Relaxed structures: Cu11Sb3 with Pb on 1 of 6 Sb sites

The cell and atoms relaxed within their starting symmetry. The learned potential PET-MAD chose the sites of any additives.

The crystal (Cu22PbSb5), relaxed in r2SCAN:
{"group": "Cm", "cell": {"a": 9.69, "b": 8.473, "c": 9.919, "beta": 104.12}, "sites": [["Cu", "2a", 0.0339, 0.5, 0.8548], ["Cu", "2a", 0.0358, 0, 0.8487], ["Cu", "2a", 0.1057, 0.5, 0.146], ["Cu", "2a", 0.1113, 0, 0.1508], ["Cu", "2a", 0.1893, 0.5, 0.4371], ["Cu", "2a", 0.1923, 0, 0.4383], ["Cu", "2a", 0.2755, 0, 0.6997], ["Cu", "2a", 0.2784, 0.5, 0.697], ["Cu", "2a", 0.4243, 0, 0.3007], ["Cu", "2a", 0.4303, 0.5, 0.3029], ["Cu", "2a", 0.471, 0, 0.5626], ["Cu", "2a", 0.4738, 0.5, 0.5622], ["Cu", "4b", 0.0332, 0.2508, 0.4324], ["Cu", "4b", 0.1341, 0.2448, 0.0002], ["Cu", "4b", 0.3173, 0.2497, 0.5674], ["Cu", "4b", 0.3849, 0.2483, 0.8429], ["Cu", "4b", 0.4628, 0.2482, 0.1568], ["Pb", "2a", 0.3273, 0.5, 0.0001], ["Sb", "2a", 0.3301, 0, 0.9996], ["Sb", "4b", 0.102, 0.252, 0.7107], ["Sb", "4b", 0.2462, 0.252, 0.2892]]}
